Relaxed point defects in NaMg4P3 (R-3m)

Each is one defect in a periodic cell, named by the atoms that it adds and removes. Nearby atoms may have rearranged, and its site needn't be the most stable one. Unless it was free, the lattice is the bulk crystal's, which may come from another functional.

One interstitial Si atom (Mg32Na8P24Si), relaxed in r2SCAN with the lattice free:
65
Lattice="-8.5632 -7.4199 0.0948 -8.5638 7.4208 0.0922 0.1218 -19.7853 -10.8397" pbc="T T T"
Na -10.61 -23.545 -10.706
Na -6.753 -23.545 -10.726
Na -4.136 -19.447 -10.688
Na -6.145 -16.024 -10.725
Na -8.533 -12.408 -10.711
Na -12.852 -20.133 -10.639
Mg -12.776 -17.3 -9.281
P -8.351 -14.909 -8.951
P -12.678 -14.779 -9.006
P -6.379 -11.138 -8.964
P -10.597 -18.558 -8.944
P -6.305 -18.547 -8.937
P -4.147 -14.856 -8.897
P -8.443 -22.242 -8.824
P -10.598 -11.122 -8.755
Mg -6.272 -21.016 -8.622
Mg -8.441 -17.375 -8.476
Mg -10.581 -21.018 -8.385
Mg -10.48 -13.62 -8.378
Mg -6.286 -13.585 -8.395
Mg -4.178 -17.306 -8.316
Mg -8.484 -9.881 -8.27
Mg -6.055 -10.877 -6.573
Mg -8.283 -15.018 -6.465
Mg -12.706 -14.912 -6.456
Mg -2.117 -11.039 -6.532
Mg -4.133 -14.829 -6.438
Mg -14.898 -11.204 -6.351
Mg -8.371 -7.32 -6.358
Mg -10.64 -11.193 -6.27
P -10.404 -13.925 -5.688
P -6.228 -13.635 -5.441
P -12.837 -9.86 -5.436
P -8.307 -9.727 -5.427
P -4.136 -9.871 -5.253
P -10.599 -6.183 -5.322
P -6.202 -6.115 -5.254
P -8.435 -2.551 -5.315
Mg -8.105 -12.157 -4.698
Mg -10.746 -8.849 -4.252
Mg -2.004 -8.586 -4.342
Mg -6.266 -8.549 -4.293
Mg -12.74 -4.957 -4.285
Mg -8.471 -4.982 -4.281
Mg -14.789 -8.763 -4.168
Si -10.517 -12.393 -3.924
Mg -4.48 -4.56 -3.801
Mg -8.515 -9.885 -2.415
Mg -10.732 -6.26 -2.295
Mg -15.014 -6.236 -2.339
Mg -12.797 -2.531 -2.315
Mg -8.552 -2.508 -2.317
P -8.796 2.381 -2.282
Mg -6.507 -6.257 -1.999
P -10.669 -8.727 -1.775
P -6.379 -8.743 -1.819
P -12.89 -4.996 -1.81
P -8.638 -4.977 -1.812
P -10.689 -1.306 -1.754
P -6.456 -1.23 -1.789
Mg -11.045 1.136 -1.737
P -4.507 -4.919 -1.264
Mg -4.311 -2.397 -1.221
Na -8.566 -0.13 0.075
Na -10.341 3.773 0.082
